Relaxed structures from a DFT study of these cases:
- Sc vacancy in ScSi (Cmcm)
- Si vacancy in ScSi (Cmcm)
- interstitial Sc in ScSi (Cmcm)
- interstitial Si in ScSi (Cmcm)
- Sc on Si's site in ScSi (Cmcm)
- off-center Si on Sc's site in ScSi (Cmcm)

They can include metastable forms and reference structures, such as a clean host or a free molecule. Learned potentials proposed many of the starting structures, and made any amorphous part.

A periodic cell (Sc96Si95, net moment 0.6 μB), relaxed in r2SCAN:
191
Lattice="15.961 0 0 -7.9805 9.8928 -10.9964 -7.9805 9.8928 10.9964" pbc="T T T"
Si -5.992 10.688 -10.081
Si -1.995 10.69 -10.088
Si 2.002 10.688 -10.081
Si 5.985 10.687 -10.067
Si -1.995 9.096 -8.253
Sc -3.992 11.266 -8.253
Sc 0.002 11.266 -8.253
Si -5.991 9.092 -8.249
Si 2.001 9.092 -8.249
Si 5.985 9.09 -8.217
Sc -7.983 11.267 -8.248
Sc 3.993 11.267 -8.248
Sc -3.99 8.519 -6.419
Sc 0 8.519 -6.419
Sc 3.989 8.515 -6.405
Sc 7.982 8.515 -6.405
Si -5.985 10.689 -6.416
Si -1.995 10.691 -6.42
Si 1.995 10.689 -6.416
Si 5.985 10.688 -6.404
Sc -9.976 13.463 -6.411
Sc -5.984 13.464 -6.414
Sc -1.995 13.467 -6.418
Sc 1.993 13.464 -6.414
Si -0.009 4.148 -4.583
Si 3.985 4.144 -4.577
Si 7.986 4.144 -4.577
Si 11.98 4.148 -4.583
Sc -1.995 6.327 -4.586
Sc 1.991 6.321 -4.581
Sc 5.985 6.316 -4.575
Sc 9.979 6.321 -4.581
Si -5.982 9.096 -4.581
Si -1.995 9.099 -4.585
Si 1.992 9.096 -4.581
Si 5.985 9.098 -4.574
Sc -7.978 11.27 -4.579
Sc -3.988 11.271 -4.584
Sc -0.002 11.271 -4.584
Sc 3.988 11.27 -4.579
Si -7.978 14.044 -4.58
Si -3.986 14.047 -4.583
Si -0.004 14.047 -4.583
Si 3.988 14.044 -4.58
Sc -1.995 3.61 -2.749
Sc 1.98 3.564 -2.749
Sc 5.985 3.568 -2.749
Sc 9.991 3.564 -2.749
Si -3.985 5.747 -2.749
Si -0.005 5.747 -2.749
Si 3.986 5.741 -2.749
Si 7.985 5.741 -2.749
Sc -3.987 8.519 -2.749
Sc -0.004 8.519 -2.749
Sc 3.986 8.516 -2.749
Sc 7.984 8.516 -2.749
Si -5.981 10.692 -2.749
Si -1.995 10.693 -2.749
Si 1.991 10.692 -2.749
Si 5.985 10.687 -2.749
Sc -9.976 13.466 -2.749
Sc -5.981 13.467 -2.749
Sc -1.995 13.469 -2.749
Sc 1.991 13.467 -2.749
Si -11.974 15.641 -2.749
Si -7.977 15.641 -2.749
Si -3.986 15.644 -2.749
Si -0.004 15.644 -2.749
Sc -0.026 1.377 -0.884
Sc 3.977 1.371 -0.924
Sc 7.994 1.371 -0.924
Sc 11.996 1.377 -0.884
Si -0.009 4.148 -0.916
Si 3.985 4.144 -0.921
Si 7.986 4.144 -0.921
Si 11.98 4.148 -0.916
Sc -1.995 6.327 -0.912
Sc 1.991 6.321 -0.918
Sc 5.985 6.316 -0.924
Sc 9.979 6.321 -0.918
Si -5.982 9.096 -0.917
Si -1.995 9.099 -0.913
Si 1.992 9.096 -0.917
Si 5.985 9.098 -0.924
Sc -7.978 11.27 -0.92
Sc -3.988 11.271 -0.915
Sc -0.002 11.271 -0.915
Sc 3.988 11.27 -0.92
Si -7.978 14.044 -0.918
Si -3.986 14.047 -0.915
Si -0.004 14.047 -0.915
Si 3.988 14.044 -0.918
Sc -9.976 16.214 -0.917
Sc -5.98 16.217 -0.914
Sc -1.995 16.239 -0.912
Sc 1.99 16.217 -0.914
Sc -1.995 3.565 0.914
Sc 1.989 3.567 0.91
Sc 5.985 3.568 0.908
Sc 9.981 3.567 0.91
Si -3.99 5.745 0.918
Si -0.001 5.745 0.918
Si 3.987 5.739 0.91
Si 7.984 5.739 0.91
Sc -3.99 8.519 0.921
Sc 0 8.519 0.921
Sc 3.989 8.515 0.907
Sc 7.982 8.515 0.907
Si -5.985 10.689 0.918
Si -1.995 10.691 0.922
Si 1.995 10.689 0.918
Si 5.985 10.688 0.906
Sc -9.976 13.463 0.913
Sc -5.984 13.464 0.916
Sc -1.995 13.467 0.92
Sc 1.993 13.464 0.916
Si -11.972 15.636 0.916
Si -7.979 15.636 0.916
Si -3.989 15.636 0.922
Si -0.002 15.636 0.922
Sc -11.974 18.412 0.909
Sc -7.978 18.412 0.909
Sc -3.96 18.411 0.913
Sc -0.03 18.411 0.913
Si 3.989 4.147 2.744
Si 7.981 4.147 2.744
Sc -1.995 6.319 2.749
Sc 1.995 6.32 2.748
Sc 5.985 6.318 2.73
Sc 9.976 6.32 2.748
Si 5.985 9.09 2.719
Sc -7.983 11.267 2.75
Sc 3.993 11.267 2.75
Si -7.98 14.043 2.748
Si 3.99 14.043 2.748
Sc -9.976 16.211 2.749
Si 0.001 4.15 2.75
Si 11.97 4.15 2.75
Si -5.991 9.092 2.751
Si -1.995 9.096 2.755
Si 2.001 9.092 2.751
Sc -3.992 11.266 2.754
Sc 0.002 11.266 2.754
Si -3.991 14.04 2.754
Si 0.001 14.04 2.754
Sc -5.985 16.213 2.75
Sc -1.995 16.211 2.769
Sc 1.995 16.213 2.75
Si -3.991 5.744 4.583
Si 0.001 5.744 4.583
Si 3.992 5.743 4.576
Si 7.979 5.743 4.576
Sc -3.993 8.519 4.589
Sc 0.003 8.519 4.589
Sc 4.02 8.518 4.585
Sc 7.951 8.518 4.585
Si -5.992 10.688 4.583
Si -1.995 10.69 4.59
Si 2.002 10.688 4.583
Si 5.985 10.687 4.569
Sc -9.976 13.457 4.584
Sc -5.991 13.46 4.588
Sc -1.995 13.461 4.59
Sc 2.001 13.46 4.588
Si -11.97 15.638 4.58
Si -7.981 15.638 4.58
Si -3.993 15.632 4.588
Si 0.003 15.632 4.588
Sc -1.995 6.321 6.416
Sc 2.001 6.325 6.412
Sc 5.985 6.346 6.41
Sc 9.97 6.325 6.412
Si -5.997 9.093 6.414
Si -1.995 9.094 6.418
Si 2.007 9.093 6.414
Si 5.985 9.161 6.43
Sc -8.006 11.269 6.382
Sc -4.003 11.264 6.422
Sc 0.013 11.264 6.422
Sc 4.016 11.269 6.382
Sc -3.999 8.519 8.247
Sc 0.008 8.519 8.247
Sc 4.024 8.529 8.247
Sc 7.947 8.529 8.247
Si -6.043 10.69 8.247
Si -1.995 10.69 8.247
Si 2.053 10.69 8.247
Si -5.997 9.093 10.08
Si -1.995 9.094 10.076
Si 2.007 9.093 10.08
Si 5.985 9.161 10.064

A periodic cell (Sc97Si95), relaxed in r2SCAN:
192
Lattice="15.961 0 0 -7.9805 9.8928 -10.9964 -7.9805 9.8928 10.9964" pbc="T T T"
Si -1.995 10.685 -10.081
Si 5.985 10.667 -10.082
Si -5.948 10.678 -10.044
Si 1.958 10.678 -10.044
Si -5.977 9.081 -8.228
Si -1.995 9.093 -8.24
Si 1.987 9.081 -8.228
Si 5.985 9.081 -8.208
Sc -7.983 11.26 -8.25
Sc -3.977 11.265 -8.234
Sc -0.013 11.265 -8.234
Sc 3.993 11.26 -8.25
Sc -3.988 8.523 -6.407
Sc -0.002 8.523 -6.407
Sc 3.99 8.516 -6.404
Sc 7.981 8.516 -6.404
Si -5.984 10.691 -6.411
Si -1.995 10.692 -6.407
Si 1.993 10.691 -6.411
Si 5.985 10.689 -6.407
Sc -9.976 13.46 -6.413
Sc -5.987 13.463 -6.417
Sc -1.995 13.461 -6.417
Sc 1.997 13.463 -6.417
Si 3.987 4.147 -4.577
Si 7.983 4.147 -4.577
Si 0.012 4.181 -4.59
Si 11.959 4.181 -4.59
Sc -1.995 6.349 -4.595
Sc 2.008 6.337 -4.586
Sc 5.985 6.318 -4.579
Sc 9.962 6.337 -4.586
Si -5.986 9.106 -4.577
Si -1.995 9.106 -4.575
Si 1.996 9.106 -4.577
Si 5.985 9.099 -4.572
Sc -7.981 11.271 -4.584
Sc -3.992 11.275 -4.58
Sc 0.002 11.275 -4.58
Sc 3.991 11.271 -4.584
Si -7.981 14.042 -4.582
Si -3.99 14.045 -4.583
Si 0 14.045 -4.583
Si 3.991 14.042 -4.582
Sc 1.983 3.567 -2.749
Sc 5.985 3.57 -2.749
Sc 9.988 3.567 -2.749
Sc -1.995 3.83 -2.749
Si 3.991 5.745 -2.749
Si 7.98 5.745 -2.749
Si -4.016 5.779 -2.749
Si 0.026 5.779 -2.749
Sc -3.996 8.536 -2.749
Sc 0.006 8.536 -2.749
Sc 3.991 8.52 -2.749
Sc 7.98 8.52 -2.749
Si -5.988 10.699 -2.749
Si -1.995 10.701 -2.749
Si 1.998 10.699 -2.749
Si 5.985 10.687 -2.749
Sc -9.976 13.465 -2.749
Sc -5.985 13.47 -2.749
Sc -1.995 13.466 -2.749
Sc 1.995 13.47 -2.749
Si -11.973 15.638 -2.749
Si -7.979 15.638 -2.749
Si -3.984 15.643 -2.749
Si -0.007 15.643 -2.749
Sc 3.983 1.369 -0.922
Sc 7.987 1.369 -0.922
Si 3.987 4.147 -0.922
Si 7.983 4.147 -0.922
Si 0.012 4.181 -0.908
Si 11.959 4.181 -0.908
Sc -1.995 6.349 -0.903
Sc 2.008 6.337 -0.912
Sc 5.985 6.318 -0.919
Sc 9.962 6.337 -0.912
Si -5.986 9.106 -0.921
Si -1.995 9.106 -0.923
Si 1.996 9.106 -0.921
Si 5.985 9.099 -0.927
Sc -7.981 11.271 -0.914
Sc -3.992 11.275 -0.919
Sc 0.002 11.275 -0.919
Sc 3.991 11.271 -0.914
Si -7.981 14.042 -0.916
Si -3.99 14.045 -0.915
Si 0 14.045 -0.915
Si 3.991 14.042 -0.916
Sc -9.976 16.213 -0.917
Sc -5.983 16.215 -0.912
Sc -1.995 16.205 -0.899
Sc 1.993 16.215 -0.912
Si -1.995 18.978 -0.886
Sc 0.096 1.394 -0.785
Sc 11.875 1.394 -0.785
Sc -1.995 3.552 0.858
Sc 1.996 3.568 0.91
Sc 5.985 3.566 0.909
Sc 9.974 3.568 0.91
Si 3.99 5.737 0.913
Si 7.98 5.737 0.913
Si -4 5.755 0.919
Si 0.01 5.755 0.919
Sc -3.988 8.523 0.908
Sc -0.002 8.523 0.908
Sc 3.99 8.516 0.906
Sc 7.981 8.516 0.906
Si -5.984 10.691 0.913
Si -1.995 10.692 0.909
Si 1.993 10.691 0.913
Si 5.985 10.689 0.908
Sc -9.976 13.46 0.914
Sc -5.987 13.463 0.919
Sc -1.995 13.461 0.919
Sc 1.997 13.463 0.919
Si -11.967 15.629 0.921
Si -7.984 15.629 0.921
Si -3.99 15.629 0.926
Si 0 15.629 0.926
Sc -11.961 18.402 0.923
Sc -7.991 18.402 0.923
Sc -3.988 18.394 0.955
Sc -0.002 18.394 0.955
Si -0.005 4.144 2.739
Si 3.991 4.143 2.745
Si 7.98 4.143 2.745
Si 11.976 4.144 2.739
Sc -1.995 6.314 2.737
Sc 1.994 6.316 2.749
Sc 5.985 6.312 2.729
Sc 9.976 6.316 2.749
Si -5.977 9.081 2.73
Si -1.995 9.093 2.742
Si 1.987 9.081 2.73
Si 5.985 9.081 2.71
Sc -3.977 11.265 2.736
Sc -0.013 11.265 2.736
Sc -5.986 16.209 2.749
Sc 1.996 16.209 2.749
Sc -7.983 11.26 2.751
Sc 3.993 11.26 2.751
Si -7.986 14.036 2.759
Si -3.989 14.035 2.753
Si -0.001 14.035 2.753
Si 3.995 14.036 2.759
Sc -9.976 16.207 2.761
Sc -1.995 16.205 2.769
Sc 3.993 8.501 4.543
Sc 7.978 8.501 4.543
Si -5.948 10.678 4.546
Si 1.958 10.678 4.546
Si -3.987 5.737 4.577
Si -0.003 5.737 4.577
Si 3.99 5.736 4.572
Si 7.98 5.736 4.572
Sc -3.98 8.509 4.575
Sc -0.01 8.509 4.575
Si -1.995 10.685 4.582
Si 5.985 10.667 4.584
Sc -9.976 13.445 4.64
Sc -5.984 13.461 4.588
Sc -1.995 13.459 4.589
Sc 1.994 13.461 4.588
Si -11.98 15.647 4.579
Si -7.971 15.647 4.579
Si -3.99 15.63 4.586
Si 0 15.63 4.586
Sc -7.884 11.287 6.283
Sc 3.894 11.287 6.283
Sc -1.995 6.321 6.415
Sc 1.997 6.322 6.41
Sc 5.985 6.313 6.397
Sc 9.974 6.322 6.41
Si -5.977 9.091 6.398
Si -1.995 9.092 6.414
Si 1.987 9.091 6.398
Si 5.985 9.085 6.384
Sc -3.997 11.262 6.42
Sc 0.007 11.262 6.42
Sc -3.992 8.512 8.247
Sc 0.002 8.512 8.247
Sc 3.981 8.522 8.247
Sc 7.99 8.522 8.247
Si -6.017 10.68 8.247
Si -1.995 10.688 8.247
Si 2.027 10.68 8.247
Sc 5.985 10.924 8.247
Si -5.977 9.091 10.097
Si -1.995 9.092 10.08
Si 1.987 9.091 10.097

A periodic cell (Sc95Si97), relaxed in r2SCAN:
192
Lattice="15.961 0 0 -7.9805 9.8928 -10.9964 -7.9805 9.8928 10.9964" pbc="T T T"
Si -5.988 10.689 -10.077
Si -1.995 10.69 -10.078
Si 1.998 10.689 -10.077
Si 5.985 10.649 -10.043
Si -5.983 9.099 -8.242
Si -1.995 9.097 -8.244
Si 1.993 9.099 -8.242
Si 5.985 9.08 -8.231
Sc -7.981 11.266 -8.238
Sc -3.993 11.269 -8.248
Sc 0.003 11.269 -8.248
Sc 3.991 11.266 -8.238
Sc -3.992 8.517 -6.411
Sc 0.002 8.517 -6.411
Sc 3.988 8.518 -6.408
Sc 7.983 8.518 -6.408
Si -5.985 10.693 -6.411
Si -1.995 10.692 -6.414
Si 1.995 10.693 -6.411
Si 5.985 10.691 -6.41
Sc -9.976 13.464 -6.413
Sc -5.989 13.466 -6.42
Sc -1.995 13.464 -6.424
Sc 1.998 13.466 -6.42
Si -0.043 4.198 -4.569
Si 3.995 4.153 -4.589
Si 7.976 4.153 -4.589
Si 12.013 4.198 -4.569
Sc -1.995 6.301 -4.58
Sc 2.015 6.336 -4.587
Sc 5.985 6.326 -4.592
Sc 9.956 6.336 -4.587
Si -5.987 9.103 -4.578
Si -1.995 9.093 -4.584
Si 1.997 9.103 -4.578
Si 5.985 9.096 -4.579
Sc -7.981 11.272 -4.581
Sc -3.99 11.269 -4.58
Sc -0.001 11.269 -4.58
Sc 3.991 11.272 -4.581
Si -7.981 14.046 -4.585
Si -3.992 14.042 -4.588
Si 0.001 14.042 -4.588
Si 3.991 14.046 -4.585
Sc 2.024 3.577 -2.769
Sc 5.985 3.575 -2.75
Sc 9.947 3.577 -2.769
Si 4.002 5.748 -2.753
Si 7.968 5.748 -2.753
Si -4.012 5.774 -2.773
Si 0.022 5.774 -2.773
Sc -5.986 13.466 -2.751
Sc -1.995 13.458 -2.754
Sc 1.996 13.466 -2.751
Si -11.972 15.638 -2.751
Si -7.979 15.638 -2.751
Si -3.986 15.635 -2.752
Si -0.004 15.635 -2.752
Sc -3.996 8.515 -2.749
Sc 0.005 8.515 -2.749
Sc 3.996 8.524 -2.748
Sc 7.975 8.524 -2.748
Si -5.987 10.694 -2.746
Si -1.995 10.682 -2.746
Si 1.997 10.694 -2.746
Si 5.985 10.693 -2.747
Sc -9.976 13.467 -2.75
Si -1.995 3.028 -2.082
Si -0.036 4.143 -0.973
Si 12.006 4.143 -0.973
Sc -1.995 6.275 -0.966
Sc -0.019 1.366 -0.899
Sc 3.991 1.376 -0.913
Sc 7.98 1.376 -0.913
Sc 11.99 1.366 -0.899
Si 3.985 4.151 -0.919
Si 7.985 4.151 -0.919
Sc 2 6.326 -0.928
Sc 5.985 6.323 -0.915
Sc 9.971 6.326 -0.928
Si -5.989 9.096 -0.915
Si -1.995 9.082 -0.914
Si 1.998 9.096 -0.915
Si 5.985 9.101 -0.912
Sc -7.981 11.271 -0.915
Sc -3.989 11.263 -0.913
Sc -0.001 11.263 -0.913
Sc 3.991 11.271 -0.915
Si -7.981 14.045 -0.918
Si -3.991 14.035 -0.92
Si 0.001 14.035 -0.92
Si 3.991 14.045 -0.918
Sc -9.976 16.216 -0.917
Sc -5.982 16.213 -0.919
Sc -1.995 16.192 -0.908
Sc 1.992 16.213 -0.919
Si -1.995 18.944 -0.877
Sc -1.995 3.548 0.899
Sc 1.967 3.565 0.884
Sc 5.985 3.573 0.915
Sc 10.003 3.565 0.884
Si -3.983 5.732 0.901
Si -0.007 5.732 0.901
Si 3.987 5.744 0.915
Si 7.983 5.744 0.915
Sc -3.991 8.505 0.915
Sc 0 8.505 0.915
Sc 3.992 8.518 0.922
Sc 7.979 8.518 0.922
Si -5.986 10.688 0.919
Si -1.995 10.681 0.921
Si 1.996 10.688 0.919
Si 5.985 10.691 0.918
Sc -9.976 13.467 0.915
Sc -5.986 13.461 0.913
Sc -1.995 13.453 0.917
Sc 1.996 13.461 0.913
Si -11.972 15.643 0.912
Si -7.98 15.643 0.912
Si -3.99 15.626 0.916
Si 0 15.626 0.916
Sc -11.972 18.411 0.919
Sc -7.979 18.411 0.919
Sc -3.999 18.395 0.934
Sc 0.009 18.395 0.934
Si 3.981 4.147 2.738
Si 7.99 4.147 2.738
Si -0.005 4.15 2.742
Si 11.976 4.15 2.742
Sc -1.995 6.323 2.74
Sc 1.989 6.323 2.744
Sc 5.985 6.321 2.746
Sc 9.982 6.323 2.744
Sc -7.982 11.272 2.747
Sc 3.992 11.272 2.747
Si -7.978 14.045 2.748
Si 3.987 14.045 2.748
Sc -9.976 16.22 2.746
Sc -5.981 16.216 2.739
Sc -1.995 16.202 2.748
Sc 1.99 16.216 2.739
Si -5.988 9.099 2.756
Si -1.995 9.092 2.753
Si 1.997 9.099 2.756
Si 5.985 9.096 2.753
Sc -3.996 11.264 2.757
Sc 0.006 11.264 2.757
Si -3.995 14.034 2.75
Si 0.004 14.034 2.75
Si -3.987 5.749 4.579
Si -0.003 5.749 4.579
Si 3.985 5.742 4.573
Si 7.985 5.742 4.573
Sc -3.995 8.522 4.592
Sc 0.005 8.522 4.592
Sc 3.99 8.524 4.587
Sc 7.98 8.524 4.587
Si -6.002 10.699 4.596
Si -1.995 10.689 4.584
Si 2.012 10.699 4.596
Si 5.985 10.706 4.601
Sc -9.976 13.478 4.562
Sc -5.999 13.471 4.599
Sc -1.995 13.462 4.576
Sc 2.009 13.471 4.599
Si -11.986 15.636 4.579
Si -7.965 15.636 4.579
Si -3.989 15.635 4.573
Si -0.002 15.635 4.573
Sc -1.995 6.325 6.415
Sc 1.997 6.325 6.413
Sc 5.985 6.307 6.4
Sc 9.974 6.325 6.413
Si -5.993 9.104 6.423
Si -1.995 9.098 6.419
Si 2.003 9.104 6.423
Si 5.985 9.07 6.391
Sc -3.991 11.271 6.417
Sc 0.001 11.271 6.417
Sc -8.017 11.304 6.459
Sc 4.027 11.304 6.459
Sc -3.995 8.522 8.247
Sc 0.005 8.522 8.247
Si -1.995 10.693 8.25
Sc 3.989 8.513 8.253
Sc 7.982 8.513 8.253
Si 5.985 10.567 8.273
Si -5.994 10.7 8.255
Si 2.004 10.7 8.255
Si -5.988 9.094 10.085
Si -1.995 9.097 10.08
Si 1.998 9.094 10.085
